Relaxed structures from a DFT study of Ni on Sc's site at the coherent twin boundary on (111) in Al3Sc (Pm-3m); a mirror twin

They can include metastable forms, forms that only their symmetry keeps from distorting, and reference structures, such as a clean host or a free molecule. Many lattices were held, and may come from another functional. Learned potentials proposed many of the starting structures, and made any amorphous part.

A periodic cell with the fault and a point defect at one site (126 Al, 1 Ni and 41 Sc atoms), relaxed in r2SCAN:
168
Lattice="8.668 -5.0045 0 0 10.0089 0 0 0 32.944" pbc="T T T"
Sc 5.79 -3.325 1.23
Al 1.462 -0.822 1.238
Al 4.344 -0.824 1.241
Al 7.234 -0.827 1.236
Al 0.019 1.679 1.238
Sc 2.91 1.681 1.245
Al 1.458 4.175 1.241
Al 7.243 4.183 1.235
Sc 0.015 6.678 1.23
Al 2.9 6.68 1.236
Al 5.791 1.677 1.256
Al 4.347 4.178 1.256
Al 7.237 -2.499 3.596
Sc 0.034 0.02 3.597
Al 2.914 0.021 3.611
Sc 5.783 -0.021 3.599
Al 8.662 0.016 3.608
Al 1.474 2.514 3.611
Al 7.24 2.504 3.58
Sc 2.873 5.02 3.599
Al 5.787 5.02 3.58
Al 1.454 7.519 3.596
Al 4.344 7.495 3.608
Al 4.413 2.549 3.697
Ni 6.274 3.623 5.475
Al 5.773 -1.661 5.947
Al 7.157 0.963 5.944
Al 8.649 3.33 5.939
Al 4.412 5.718 5.944
Al 1.447 5.831 5.947
Al 7.208 5.827 5.939
Sc 8.656 -1.659 5.973
Al 1.438 0.831 5.957
Al 4.355 0.908 5.96
Al 2.963 3.319 5.96
Sc 2.89 8.327 5.973
Al 5.754 1.673 8.235
Al 4.325 4.148 8.235
Al 7.163 4.137 8.16
Al 8.619 -3.454 8.273
Sc 5.764 -3.29 8.305
Al 4.391 -0.767 8.279
Al 7.134 -0.753 8.276
Sc 2.834 1.637 8.312
Al 1.531 4.188 8.279
Sc 0.031 6.638 8.305
Al 2.914 6.556 8.276
Al 1.317 9.193 8.273
Al 5.764 -1.66 10.641
Sc 8.652 -1.677 10.593
Al 1.416 0.818 10.641
Al 4.322 0.829 10.634
Al 7.209 0.833 10.631
Al 2.878 3.33 10.634
Sc 5.765 3.329 10.601
Al 8.645 3.327 10.627
Al 1.444 5.823 10.641
Al 4.325 5.828 10.631
Al 7.203 5.824 10.627
Sc 2.872 8.333 10.593
Al 7.21 -2.51 12.977
Al 2.878 -0.004 12.981
Sc 5.768 -0.002 12.983
Al 8.657 -0.003 12.979
Al 1.434 2.496 12.981
Al 4.322 2.496 12.988
Al 7.214 2.496 12.987
Sc 2.881 4.997 12.983
Al 5.768 5.001 12.987
Sc 8.653 4.997 12.981
Al 1.431 7.5 12.977
Al 4.325 7.5 12.979
Al 8.661 -3.341 15.344
Al 4.329 -0.836 15.345
Al 7.216 -0.836 15.345
Al 5.772 1.666 15.346
Al 1.44 4.168 15.345
Al 4.328 4.167 15.346
Al 7.216 4.167 15.346
Al 2.883 6.668 15.345
Al 1.437 9.172 15.344
Sc 2.883 1.665 15.352
Sc 8.662 1.665 15.351
Sc 5.773 6.67 15.351
Al 5.776 -1.669 17.709
Sc 8.665 -1.669 17.704
Al 1.441 0.833 17.708
Al 4.332 0.833 17.708
Al 7.219 0.833 17.708
Al 2.887 3.336 17.708
Sc 5.776 3.336 17.705
Al 8.665 3.336 17.708
Al 1.441 5.838 17.709
Al 4.33 5.836 17.708
Al 7.221 5.837 17.708
Sc 2.887 8.34 17.704
Al 4.333 -2.501 20.068
Al 7.224 -2.501 20.068
Sc 0.001 0.001 20.077
Al 2.889 -0.001 20.068
Sc 5.779 0 20.076
Al 1.443 2.504 20.068
Al 4.335 2.504 20.069
Al 7.222 2.504 20.069
Al 0 5.004 20.068
Sc 2.888 5.006 20.076
Al 5.779 5.004 20.069
Al 1.445 7.508 20.068
Sc 5.78 -3.334 22.438
Al 1.447 -0.833 22.42
Al 4.334 -0.833 22.42
Al 7.226 -0.833 22.42
Al 0.001 1.672 22.42
Sc 2.891 1.67 22.438
Al 5.78 1.672 22.42
Al 1.444 4.171 22.42
Al 4.337 4.172 22.42
Al 7.223 4.171 22.42
Sc 0.002 6.675 22.438
Al 2.891 6.676 22.42
Al 7.301 -4.211 24.765
Sc 2.892 -1.665 24.765
Al 5.782 -1.579 24.764
Al 1.374 0.794 24.765
Al 4.411 0.795 24.765
Al 7.152 0.794 24.765
Sc 0.003 3.339 24.765
Sc 5.782 3.339 24.765
Al 2.893 3.424 24.765
Al 1.522 5.798 24.764
Al 4.263 5.798 24.765
Al 0.003 8.43 24.765
Sc 5.783 -3.333 27.091
Al 1.45 -0.831 27.109
Al 4.337 -0.831 27.109
Al 7.229 -0.831 27.109
Al 0.004 1.673 27.109
Sc 2.894 1.672 27.093
Al 5.783 1.675 27.11
Al 1.448 4.173 27.109
Al 4.341 4.173 27.11
Al 7.226 4.173 27.11
Sc 0.004 6.676 27.091
Al 2.894 6.678 27.109
Al 4.34 -2.497 29.46
Al 7.232 -2.496 29.459
Sc 0.007 0.005 29.453
Al 2.896 0.004 29.462
Sc 5.785 0.005 29.452
Al 1.451 2.507 29.462
Al 4.341 2.507 29.464
Al 7.23 2.507 29.462
Al 0.007 5.009 29.46
Sc 2.896 5.009 29.452
Al 5.785 5.009 29.462
Al 1.453 7.512 29.459
Al 7.234 -4.164 31.819
Sc 2.899 -1.662 31.823
Al 5.787 -1.661 31.818
Al 1.455 0.841 31.822
Al 4.342 0.841 31.823
Al 7.231 0.84 31.821
Sc 0.009 3.343 31.823
Al 2.899 3.341 31.823
Sc 5.786 3.342 31.837
Al 1.455 5.844 31.818
Al 4.343 5.843 31.821
Al 0.01 8.348 31.819

A periodic cell with the fault and a point defect at one site (126 Al, 1 Ni and 41 Sc atoms), relaxed in r2SCAN:
168
Lattice="8.668 -5.0045 0 0 10.0089 0 0 0 32.944" pbc="T T T"
Sc 5.723 -3.303 1.218
Al 7.193 -0.828 1.24
Sc 8.644 1.65 1.232
Sc 2.894 1.699 1.232
Al 5.775 1.695 1.243
Al 1.42 4.161 1.243
Al 4.314 4.195 1.24
Al 8.628 -3.363 1.29
Al 4.295 -0.809 1.253
Al 7.227 4.22 1.29
Al 2.849 6.696 1.253
Al 1.343 -0.774 1.367
Al 7.238 -2.558 3.577
Al 4.331 -2.5 3.588
Al 2.872 0.006 3.603
Sc 5.774 0.021 3.604
Al 8.657 0.006 3.597
Al 1.366 2.385 3.598
Al 4.324 2.511 3.597
Al 7.287 2.63 3.598
Sc 2.869 4.999 3.604
Al 5.836 5.021 3.577
Al 1.432 7.521 3.603
Ni 0.504 -0.29 4.113
Al 7.316 -4.223 5.824
Al 5.806 -1.687 5.927
Al 4.347 0.824 5.948
Al 7.234 0.846 5.937
Al 2.885 3.323 5.937
Al 1.461 5.834 5.948
Al 4.365 5.826 5.927
Sc 2.927 -1.689 5.969
Al 1.474 0.838 5.968
Sc 5.765 3.322 5.969
Sc 0.006 3.357 5.969
Al 0.012 8.315 5.968
Sc 5.811 -3.354 8.269
Al 1.392 -0.803 8.297
Al 4.43 -0.807 8.289
Al 7.164 -0.804 8.283
Al 0.02 1.566 8.274
Al 5.796 1.569 8.289
Sc 2.911 1.661 8.295
Al 1.54 4.206 8.289
Al 4.279 4.208 8.283
Al 7.322 4.206 8.274
Al 2.915 6.578 8.289
Sc 0.018 6.659 8.295
Al 7.239 -4.178 10.627
Sc 2.906 -1.677 10.62
Al 5.798 -1.683 10.625
Al 1.467 0.828 10.635
Al 4.352 0.823 10.634
Al 7.243 0.822 10.634
Sc 0.021 3.324 10.612
Al 2.911 3.327 10.634
Sc 5.801 3.326 10.612
Al 1.464 5.83 10.634
Al 4.358 5.83 10.625
Al 0.017 8.326 10.635
Al 4.352 -2.512 12.985
Al 7.239 -2.512 12.984
Sc 0.017 -0.009 12.978
Al 2.906 -0.007 12.987
Sc 5.796 -0.011 12.976
Al 1.463 2.494 12.986
Al 4.351 2.493 12.986
Al 7.24 2.492 12.986
Al 0.017 4.995 12.986
Sc 2.908 4.997 12.976
Al 5.796 4.997 12.984
Al 1.46 7.497 12.987
Sc 5.792 -3.343 15.349
Al 1.456 -0.84 15.347
Al 4.348 -0.84 15.346
Al 7.235 -0.84 15.346
Al 0.013 1.661 15.346
Sc 2.904 1.662 15.349
Al 5.792 1.66 15.346
Al 1.459 4.165 15.346
Al 4.346 4.165 15.346
Al 7.237 4.164 15.346
Sc 0.013 6.665 15.349
Al 2.902 6.665 15.346
Al 7.232 -4.174 17.709
Sc 2.898 -1.672 17.706
Al 5.787 -1.67 17.708
Al 1.452 0.83 17.708
Al 4.343 0.83 17.708
Al 7.23 0.83 17.708
Sc 0.008 3.333 17.706
Al 2.897 3.334 17.708
Sc 5.787 3.332 17.706
Al 1.454 5.835 17.708
Al 4.341 5.834 17.708
Al 0.008 8.338 17.708
Al 4.334 -2.501 20.07
Al 7.226 -2.502 20.069
Sc 0.002 0 20.078
Al 2.891 -0.001 20.069
Sc 5.781 0 20.078
Al 1.445 2.503 20.069
Al 4.337 2.503 20.069
Al 7.224 2.503 20.069
Al 0.002 5.003 20.069
Sc 2.891 5.004 20.078
Al 5.78 5.003 20.069
Al 1.447 7.508 20.069
Sc 5.773 -3.332 22.439
Al 8.662 -3.33 22.422
Al 1.442 -0.832 22.421
Al 4.327 -0.831 22.422
Al 7.219 -0.831 22.422
Sc 2.884 1.673 22.439
Al 5.773 1.674 22.422
Sc 8.662 1.672 22.439
Al 1.438 4.174 22.422
Al 4.33 4.174 22.422
Al 7.216 4.173 22.422
Al 2.884 6.679 22.422
Al 7.285 -4.205 24.768
Sc 2.876 -1.659 24.768
Sc 8.656 -1.662 24.767
Al 5.766 -1.574 24.768
Al 1.358 0.799 24.768
Al 4.396 0.8 24.769
Al 7.137 0.799 24.768
Sc 5.768 3.345 24.767
Al 2.877 3.43 24.768
Al 8.656 3.43 24.768
Al 1.506 5.804 24.769
Al 4.247 5.804 24.768
Sc 5.758 -3.324 27.093
Al 8.649 -3.324 27.117
Al 1.427 -0.823 27.119
Al 4.313 -0.823 27.113
Al 7.206 -0.823 27.111
Sc 2.871 1.681 27.095
Al 5.76 1.682 27.111
Sc 8.649 1.68 27.095
Al 1.425 4.182 27.111
Al 4.317 4.182 27.111
Al 7.204 4.182 27.117
Al 2.87 6.687 27.113
Sc 8.643 -4.989 29.478
Al 4.305 -2.485 29.463
Al 7.197 -2.486 29.463
Al 2.865 0.014 29.47
Sc 5.754 0.016 29.456
Al 8.644 0.014 29.462
Al 1.421 2.516 29.467
Al 4.311 2.517 29.462
Al 7.2 2.517 29.467
Sc 2.864 5.019 29.456
Al 5.753 5.02 29.463
Al 1.422 7.522 29.47
Al 7.189 -4.15 31.832
Sc 2.854 -1.647 31.841
Al 5.748 -1.648 31.819
Sc 8.638 -1.649 31.821
Al 4.309 0.847 31.83
Al 1.417 0.854 31.847
Al 7.194 0.853 31.825
Al 2.859 3.354 31.825
Sc 5.748 3.354 31.821
Al 8.638 3.352 31.847
Al 1.421 5.855 31.83
Al 4.302 5.856 31.819

A periodic cell with the fault and a point defect at one site (126 Al, 1 Ni and 41 Sc atoms), relaxed in r2SCAN:
168
Lattice="8.668 -5.0045 0 0 10.0089 0 0 0 32.944" pbc="T T T"
Ni 3.43 1.981 0.818
Sc 5.773 -3.319 1.232
Al 7.225 -0.833 1.234
Al 4.269 -0.707 1.236
Al 5.791 1.67 1.232
Al 1.522 4.051 1.236
Al 4.342 4.18 1.232
Al 7.237 4.179 1.242
Sc 0.012 6.66 1.232
Al 2.891 6.674 1.234
Al 1.47 -0.769 1.254
Al 0.069 1.658 1.254
Al 2.866 0.035 3.536
Al 1.463 2.465 3.536
Al 4.257 2.458 3.464
Al 4.33 -2.481 3.589
Al 7.22 -2.517 3.593
Sc 5.805 -0.02 3.606
Al 7.208 2.487 3.58
Al 0.016 4.991 3.589
Sc 2.885 5.038 3.606
Al 5.757 5 3.58
Sc 8.629 4.982 3.618
Al 1.43 7.511 3.593
Al 5.767 -1.675 5.941
Al 1.43 0.826 5.93
Al 4.323 0.828 5.914
Al 7.218 0.833 5.937
Al 2.878 3.33 5.914
Sc 5.765 3.329 5.941
Al 8.657 3.326 5.945
Al 1.432 5.832 5.941
Al 4.33 5.834 5.937
Al 7.209 5.834 5.945
Sc 8.655 -1.673 5.967
Sc 2.878 8.332 5.967
Al 8.658 -3.428 8.286
Al 4.401 -0.792 8.282
Al 7.14 -0.793 8.286
Al 5.771 1.583 8.28
Sc 2.882 1.664 8.259
Sc 8.661 1.662 8.284
Al 1.514 4.208 8.282
Al 4.256 4.206 8.28
Al 7.284 4.206 8.285
Al 2.883 6.58 8.286
Sc 5.769 6.67 8.284
Al 1.36 9.213 8.286
Al 5.771 -1.67 10.626
Sc 8.661 -1.671 10.611
Al 1.439 0.831 10.624
Al 4.326 0.832 10.623
Al 7.216 0.831 10.626
Al 2.884 3.331 10.623
Sc 5.773 3.334 10.615
Al 8.662 3.334 10.626
Al 1.439 5.834 10.626
Al 4.327 5.834 10.626
Al 7.218 5.835 10.626
Sc 2.883 8.336 10.611
Al 7.217 -2.506 12.982
Al 2.884 -0.002 12.979
Sc 5.772 -0.002 12.974
Al 8.662 -0.002 12.982
Al 1.439 2.499 12.979
Al 4.327 2.499 12.98
Al 7.219 2.498 12.983
Sc 2.884 5 12.974
Al 5.773 5.003 12.983
Sc 8.663 5.002 12.974
Al 1.438 7.503 12.982
Al 4.329 7.503 12.982
Al 8.663 -3.34 15.344
Al 4.329 -0.837 15.344
Al 7.217 -0.836 15.344
Sc 2.884 1.665 15.344
Al 5.774 1.665 15.344
Sc 8.663 1.665 15.348
Al 1.44 4.168 15.344
Al 4.328 4.168 15.344
Al 7.219 4.168 15.344
Al 2.884 6.669 15.344
Sc 5.773 6.67 15.348
Al 1.439 9.172 15.344
Al 5.774 -1.669 17.707
Sc 8.662 -1.67 17.704
Al 1.439 0.831 17.706
Al 4.33 0.831 17.706
Al 7.217 0.831 17.707
Al 2.885 3.335 17.706
Sc 5.775 3.334 17.705
Al 8.664 3.336 17.707
Al 1.441 5.835 17.707
Al 4.328 5.835 17.707
Al 7.22 5.836 17.707
Sc 2.885 8.337 17.704
Al 7.222 -2.503 20.07
Al 2.887 -0.003 20.068
Sc 5.776 -0.001 20.077
Al 8.665 -0.003 20.07
Al 1.44 2.502 20.068
Al 4.333 2.502 20.068
Al 7.219 2.502 20.07
Sc 2.887 5.003 20.077
Al 5.776 5.002 20.07
Sc 8.665 5.003 20.077
Al 1.443 7.506 20.07
Al 4.33 7.506 20.07
Sc 5.779 -3.336 22.445
Al 1.447 -0.834 22.422
Al 4.332 -0.834 22.421
Al 7.224 -0.834 22.421
Al 0.001 1.671 22.422
Sc 2.89 1.669 22.435
Al 5.779 1.671 22.421
Al 1.444 4.169 22.421
Al 4.336 4.17 22.421
Al 7.223 4.171 22.421
Sc 0 6.673 22.445
Al 2.89 6.674 22.421
Al 7.306 -4.21 24.769
Sc 2.893 -1.667 24.765
Al 5.781 -1.576 24.769
Al 1.382 0.798 24.772
Al 4.405 0.799 24.771
Al 7.15 0.795 24.768
Sc 0.002 3.34 24.765
Sc 5.785 3.341 24.766
Al 2.894 3.416 24.771
Al 1.525 5.795 24.769
Al 4.263 5.795 24.768
Al 0.007 8.432 24.769
Sc 5.788 -3.33 27.094
Al 1.455 -0.828 27.116
Al 4.34 -0.828 27.114
Al 7.234 -0.829 27.111
Al 0.011 1.675 27.116
Sc 2.897 1.673 27.126
Al 5.788 1.677 27.113
Al 1.453 4.173 27.114
Al 4.346 4.175 27.113
Al 7.234 4.177 27.113
Sc 0.01 6.678 27.094
Al 2.899 6.68 27.111
Al 4.346 -2.493 29.463
Al 7.24 -2.496 29.467
Sc 0.024 0.014 29.47
Al 2.903 0.009 29.491
Sc 5.793 0.009 29.458
Al 1.459 2.51 29.491
Al 4.356 2.515 29.472
Al 7.243 2.515 29.465
Al 0.014 5.011 29.463
Sc 2.904 5.013 29.458
Al 5.799 5.015 29.465
Al 1.458 7.518 29.467
Al 7.257 -4.154 31.837
Al 5.775 -1.648 31.834
Sc 8.651 -1.648 31.822
Al 4.346 0.844 31.831
Al 7.239 0.849 31.821
Al 2.904 3.342 31.831
Sc 5.824 3.363 31.82
Al 1.46 5.826 31.834
Al 4.355 5.845 31.821
Sc 2.898 8.316 31.822
Al 0.031 8.362 31.837
Al 1.529 0.883 31.947
